Relaxed structures from a DFT study of the reaction O-H* + O-Hf(OH)3* → (O)2Hf(OH)2* + H2O (condensation; following O-H* + HfCl4 → O-HfCl3* + HCl and then O-HfCl3* + H2O → O-HfCl2(OH)* + HCl and then O-HfCl2(OH)* + H2O → O-HfCl(OH)2* + HCl and then O-HfCl(OH)2* + H2O → O-Hf(OH)3* + HCl; the grafted Hf is bonded to one O and two OH of the surface) on hydroxylated α-Al2O3(0001), with 15.3 bridging OH per nm²

They can include metastable forms and reference structures, such as a clean host or a free molecule. Learned potentials proposed many of the starting structures, and made any amorphous part.

A slab (Al49H21HfO86), relaxed in r2SCAN+rVV10 with the first 35 atoms held:
157
Lattice="12.5758 0 0 -6.2879 10.891 0 0 0 22.5" pbc="T T F"
Al 0.001 0 6
Al 8.085 1.556 6
Al 3.594 3.112 6
Al -0.897 4.668 6
Al 7.187 6.224 6
Al 2.696 7.78 6
Al -1.796 9.335 6
O 11.002 0.59 6.137
O 1.299 1.069 6.137
O 3.871 1.453 6.137
O 6.511 2.146 6.137
O 9.383 2.625 6.137
O -0.621 3.009 6.137
O 2.019 3.702 6.137
O 4.892 4.181 6.137
O 7.464 4.565 6.137
O -2.472 5.258 6.137
O 0.401 5.737 6.137
O 2.972 6.121 6.137
O 5.612 6.814 6.137
O -4.091 7.293 6.137
O -1.519 7.677 6.137
O 1.121 8.369 6.137
O 3.994 8.848 6.137
O 6.565 9.233 6.137
O -3.37 9.925 6.137
O -0.498 10.404 6.137
O 2.074 10.788 6.137
Al 5.39 1.038 7.002
Al 0.899 2.594 7.002
Al 8.984 4.149 7.002
Al 4.492 5.705 7.002
Al 0.001 7.261 7.002
Al -4.49 8.817 7.002
Al 3.594 10.373 7.002
Al 2.695 0.518 7.28
Al 10.779 2.074 7.281
Al 6.291 3.631 7.28
Al 1.797 5.189 7.28
Al -2.694 6.743 7.28
Al 5.39 8.298 7.282
Al 0.9 9.855 7.281
O 4.275 0.067 8.281
O 6.789 0.56 8.279
O 9.599 0.933 8.279
O -0.215 1.62 8.281
O 2.297 2.114 8.276
O 5.108 2.49 8.279
O 7.869 3.177 8.282
O 10.381 3.669 8.276
O 0.614 4.046 8.281
O 3.377 4.732 8.281
O 5.891 5.225 8.279
O 8.7 5.6 8.278
O -1.115 6.29 8.278
O 1.401 6.785 8.28
O 4.207 7.155 8.281
O 6.97 7.844 8.279
O -3.093 8.339 8.276
O -0.285 8.714 8.278
O 2.479 9.402 8.282
O 4.992 9.893 8.279
O -4.776 10.268 8.278
Al 3.597 3.107 9.142
Al 8.089 1.554 9.153
Al -0.906 4.666 9.15
Al 7.19 6.222 9.15
Al 2.698 7.786 9.163
Al -1.8 9.336 9.151
Al 6.288 10.887 9.154
Al 5.392 1.035 9.613
Al 0.89 2.586 9.608
Al 8.982 4.148 9.615
Al 4.496 5.708 9.608
Al -0.005 7.276 9.603
Al -4.496 8.818 9.611
Al 3.593 10.371 9.618
O 8.361 0.122 10.465
O 11.187 0.481 10.47
O 1.115 0.964 10.466
O 3.868 1.675 10.46
O 6.696 2.034 10.468
O 9.199 2.521 10.471
O -0.619 3.232 10.462
O 2.206 3.586 10.46
O 4.701 4.078 10.474
O 7.462 4.787 10.464
O -2.283 5.139 10.469
O 0.209 5.641 10.453
O 2.971 6.337 10.461
O 5.798 6.701 10.465
O 8.297 7.185 10.46
O -1.526 7.9 10.458
O 1.307 8.255 10.467
O 3.804 8.738 10.471
O 6.564 9.457 10.464
O -3.187 9.814 10.464
O -0.683 10.296 10.468
Al 1.782 5.191 11.294
Al 2.695 0.512 11.388
Al 10.783 2.079 11.399
Al 6.295 3.629 11.388
Al -2.701 6.733 11.377
Al 5.389 8.3 11.393
Al 0.906 9.848 11.389
Al 12.554 0.023 11.727
Al 8.064 1.573 11.727
Al 3.578 3.115 11.709
Al -0.881 4.674 11.734
Al 7.16 6.246 11.721
Al -1.817 9.353 11.721
Al 2.664 7.781 11.764
O 6.932 0.441 12.606
H 4.831 0.588 12.646
O 9.606 1.11 12.573
O -0.419 1.547 12.627
O 2.454 2.007 12.617
O 5.115 2.656 12.562
O 7.659 3.097 12.629
O -2.023 3.569 12.621
O 0.651 4.264 12.622
O 3.17 4.651 12.628
O 6.035 5.111 12.611
H 3.92 5.279 12.649
O 8.703 5.766 12.568
O -1.313 6.233 12.601
H -0.606 6.904 12.57
O 4.235 7.314 12.557
O 6.768 7.767 12.623
O -2.954 8.225 12.595
H 7.521 8.382 12.645
O -0.275 8.862 12.559
O 2.271 9.325 12.628
O 5.137 9.783 12.605
O -4.767 10.442 12.568
O -2.218 10.875 12.624
H 0.329 2.166 12.667
H 8.412 3.712 12.659
O 1.607 6.666 12.677
H 3.027 9.934 12.651
H 7.303 0.156 13.445
H 2.853 1.704 13.436
H 6.432 4.83 13.439
H 9.773 1.352 13.484
H 5.312 2.86 13.475
H -1.637 3.3 13.459
H 8.848 6.034 13.476
H 4.396 7.502 13.481
H -2.609 7.979 13.456
H -0.082 9.045 13.479
H 5.494 9.508 13.452
H -4.606 10.685 13.48
Hf 1.436 5.334 14.089
H -0.922 6.001 14.629
O -0.138 5.81 15.159
H 3.674 4.612 15.504
O 2.793 4.978 15.476

A slab (Al49H21HfO86), relaxed in r2SCAN+rVV10 with the first 35 atoms held:
157
Lattice="12.5758 0 0 -6.2879 10.891 0 0 0 22.5" pbc="T T F"
Al 0.001 0 6
Al 8.085 1.556 6
Al 3.594 3.112 6
Al -0.897 4.668 6
Al 7.187 6.224 6
Al 2.696 7.78 6
Al -1.796 9.335 6
O 11.002 0.59 6.137
O 1.299 1.069 6.137
O 3.871 1.453 6.137
O 6.511 2.146 6.137
O 9.383 2.625 6.137
O -0.621 3.009 6.137
O 2.019 3.702 6.137
O 4.892 4.181 6.137
O 7.464 4.565 6.137
O -2.472 5.258 6.137
O 0.401 5.737 6.137
O 2.972 6.121 6.137
O 5.612 6.814 6.137
O -4.091 7.293 6.137
O -1.519 7.677 6.137
O 1.121 8.369 6.137
O 3.994 8.848 6.137
O 6.565 9.233 6.137
O -3.37 9.925 6.137
O -0.498 10.404 6.137
O 2.074 10.788 6.137
Al 5.39 1.038 7.002
Al 0.899 2.594 7.002
Al 8.984 4.149 7.002
Al 4.492 5.705 7.002
Al 0.001 7.261 7.002
Al -4.49 8.817 7.002
Al 3.594 10.373 7.002
Al 2.696 0.517 7.28
Al 10.778 2.073 7.281
Al 6.291 3.63 7.281
Al 1.796 5.189 7.278
Al -2.694 6.744 7.28
Al 5.39 8.299 7.282
Al 0.899 9.856 7.282
O 4.274 0.069 8.279
O 6.789 0.562 8.277
O 9.599 0.934 8.28
O -0.215 1.619 8.281
O 2.297 2.116 8.277
O 5.108 2.492 8.28
O 7.87 3.177 8.284
O 10.381 3.669 8.278
O 0.615 4.045 8.28
O 3.377 4.732 8.283
O 5.891 5.225 8.281
O 8.701 5.599 8.28
O -1.116 6.288 8.275
O 1.4 6.783 8.279
O 4.207 7.154 8.28
O 6.971 7.843 8.28
O -3.093 8.339 8.275
O -0.286 8.712 8.279
O 2.478 9.403 8.28
O 4.992 9.893 8.277
O -4.775 10.268 8.277
Al 3.599 3.106 9.144
Al -0.906 4.667 9.142
Al 8.087 1.553 9.16
Al 7.193 6.223 9.15
Al 2.694 7.787 9.157
Al -1.799 9.338 9.156
Al 6.289 10.884 9.151
Al 5.393 1.035 9.615
Al 0.891 2.582 9.605
Al 8.982 4.146 9.618
Al 4.498 5.709 9.605
Al -0.009 7.279 9.608
Al -4.488 8.815 9.612
Al 3.589 10.374 9.617
O 0.203 5.636 10.446
O 8.358 0.125 10.464
O 11.19 0.477 10.469
O 1.12 0.963 10.466
O 3.867 1.683 10.461
O 6.693 2.039 10.471
O 9.198 2.521 10.475
O -0.621 3.226 10.458
O 2.202 3.589 10.463
O 4.694 4.085 10.482
O 7.464 4.788 10.47
O -2.285 5.14 10.476
O 2.973 6.34 10.462
O 5.8 6.702 10.463
O 8.302 7.185 10.471
O -1.532 7.886 10.458
O 1.309 8.256 10.467
O 3.813 8.737 10.461
O 6.569 9.456 10.461
O -3.183 9.808 10.464
O -0.686 10.297 10.456
Al 1.776 5.199 11.268
Al 2.708 0.507 11.384
Al 10.78 2.068 11.396
Al 6.291 3.629 11.392
Al -2.694 6.733 11.402
Al 5.397 8.301 11.386
Al 0.898 9.851 11.412
Al -0.013 0.02 11.723
Al 8.059 1.566 11.74
Al 3.569 3.125 11.717
Al -0.889 4.655 11.715
Al 7.158 6.244 11.717
Al 2.684 7.806 11.748
Al -1.79 9.342 11.728
O 6.91 0.447 12.59
H 4.849 0.568 12.645
O 9.609 1.102 12.569
O -0.412 1.54 12.628
O 2.454 2.006 12.623
O 5.104 2.673 12.569
O 7.656 3.096 12.637
O -2.02 3.549 12.622
O 0.646 4.265 12.614
O 3.141 4.672 12.646
O 6.032 5.114 12.613
O 8.685 5.781 12.607
O -1.283 6.208 12.576
O 4.241 7.312 12.554
O 6.773 7.769 12.624
O -2.932 8.221 12.616
H 7.522 8.388 12.637
O -0.261 8.935 12.602
O 2.3 9.342 12.608
O 5.148 9.78 12.603
H 3.046 9.963 12.625
O -4.759 10.436 12.567
O -2.215 10.874 12.611
H 0.342 2.153 12.663
H 8.411 3.707 12.675
H 3.892 5.3 12.662
O 1.6 6.716 12.671
H -0.052 7.992 12.677
H 7.157 0.079 13.442
H 2.875 1.691 13.427
H -1.622 3.263 13.448
H 6.442 4.825 13.432
H 5.515 9.5 13.444
H 9.771 1.323 13.486
H 5.309 2.862 13.483
H -1.402 6.116 13.53
H 8.74 6.163 13.484
H 4.389 7.538 13.472
H -2.558 8.069 13.487
H -4.595 10.69 13.474
Hf 1.385 5.379 14.044
O -0.261 5.806 15.093
O 2.681 5.031 15.491
H 3.562 4.674 15.574
H -0.365 5.842 16.043

A slab (Al49H21HfO86), relaxed in r2SCAN+rVV10 with the first 35 atoms held:
157
Lattice="12.5758 0 0 -6.2879 10.891 0 0 0 22.5" pbc="T T F"
Al 0.001 0 6
Al 8.085 1.556 6
Al 3.594 3.112 6
Al -0.897 4.668 6
Al 7.187 6.224 6
Al 2.696 7.78 6
Al -1.796 9.335 6
O 11.002 0.59 6.137
O 1.299 1.069 6.137
O 3.871 1.453 6.137
O 6.511 2.146 6.137
O 9.383 2.625 6.137
O -0.621 3.009 6.137
O 2.019 3.702 6.137
O 4.892 4.181 6.137
O 7.464 4.565 6.137
O -2.472 5.258 6.137
O 0.401 5.737 6.137
O 2.972 6.121 6.137
O 5.612 6.814 6.137
O -4.091 7.293 6.137
O -1.519 7.677 6.137
O 1.121 8.369 6.137
O 3.994 8.848 6.137
O 6.565 9.233 6.137
O -3.37 9.925 6.137
O -0.498 10.404 6.137
O 2.074 10.788 6.137
Al 5.39 1.038 7.002
Al 0.899 2.594 7.002
Al 8.984 4.149 7.002
Al 4.492 5.705 7.002
Al 0.001 7.261 7.002
Al -4.49 8.817 7.002
Al 3.594 10.373 7.002
Al 2.695 0.519 7.283
Al 10.779 2.073 7.281
Al 6.289 3.63 7.282
Al 1.797 5.186 7.277
Al -2.695 6.744 7.281
Al 5.392 8.299 7.281
Al 0.898 9.857 7.281
O 4.276 0.069 8.284
O 6.787 0.562 8.28
O 9.597 0.934 8.278
O -0.216 1.616 8.282
O 2.296 2.112 8.278
O 5.107 2.491 8.281
O 7.867 3.179 8.282
O 10.379 3.67 8.28
O 0.611 4.042 8.277
O 3.377 4.729 8.28
O 5.893 5.227 8.279
O 8.702 5.6 8.28
O -1.116 6.289 8.282
O 1.397 6.782 8.277
O 4.209 7.156 8.273
O 6.974 7.846 8.279
O -3.089 8.341 8.278
O -0.285 8.713 8.281
O 2.476 9.403 8.278
O 4.992 9.893 8.277
O -4.773 10.267 8.28
Al -0.904 4.662 9.146
Al 7.194 6.227 9.148
Al 2.697 7.786 9.146
Al 8.085 1.556 9.153
Al 3.597 3.103 9.155
Al -1.797 9.339 9.154
Al 6.29 10.88 9.159
Al 5.385 1.043 9.622
Al 0.883 2.572 9.605
Al 8.978 4.152 9.618
Al 4.506 5.71 9.6
Al -0.01 7.27 9.606
Al -4.486 8.823 9.618
Al 3.592 10.374 9.613
O 2.188 3.584 10.448
O 2.971 6.348 10.43
O 8.358 0.126 10.457
O 11.186 0.472 10.466
O 1.113 0.96 10.473
O 3.869 1.691 10.476
O 6.684 2.043 10.479
O 9.19 2.52 10.466
O -0.632 3.219 10.46
O 4.69 4.09 10.475
O 7.462 4.793 10.468
O -2.285 5.149 10.481
O 0.208 5.619 10.451
O 5.804 6.707 10.459
O 8.316 7.189 10.464
O -1.519 7.901 10.47
O 1.308 8.248 10.469
O 3.809 8.741 10.455
O 6.567 9.455 10.465
O -3.177 9.819 10.472
O -0.674 10.298 10.47
Al 1.805 5.189 11.225
Al 2.706 0.529 11.405
Al 10.768 2.051 11.389
Al 6.277 3.646 11.404
Al -2.685 6.745 11.41
Al 5.393 8.295 11.409
Al 0.921 9.853 11.382
Al 12.556 0.006 11.737
Al 8.05 1.586 11.728
Al 3.559 3.191 11.749
Al -0.929 4.639 11.725
Al 7.18 6.259 11.708
Al 2.726 7.789 11.728
Al -1.793 9.355 11.724
O 6.935 0.439 12.611
O 9.586 1.087 12.567
O -0.438 1.526 12.632
O 2.436 2.023 12.606
O 5.09 2.703 12.593
O 7.643 3.107 12.635
O 10.502 3.523 12.609
O 3.066 4.715 12.603
O 6.023 5.158 12.591
O 8.695 5.78 12.592
O -1.292 6.192 12.569
O 1.539 6.658 12.611
H 0.668 7.109 12.631
O 4.234 7.354 12.596
O 6.792 7.778 12.609
O -2.93 8.233 12.613
H 7.53 8.409 12.622
O -0.244 8.859 12.577
O 2.281 9.308 12.607
O 5.118 9.771 12.586
O -4.76 10.445 12.577
O -2.207 10.873 12.634
H 4.825 0.605 12.67
H 0.307 2.148 12.671
H 8.4 3.717 12.673
O 0.517 4.206 12.694
H 4.441 6.409 12.661
H 3.045 9.909 12.657
H 7.338 0.161 13.437
H -1.652 3.244 13.426
H 5.361 9.416 13.444
H 9.767 1.343 13.47
H 2.744 1.805 13.489
H 5.259 2.949 13.502
H 6.351 4.914 13.458
H 8.775 6.104 13.489
H -1.116 6.304 13.508
H -2.611 8.051 13.498
H -0.086 9.142 13.479
H -4.608 10.686 13.49
Hf 1.663 4.943 14.022
O 0.422 6.204 15.033
O 2.187 3.637 15.386
H 0.198 6.103 15.959
H 2.293 3.287 16.265
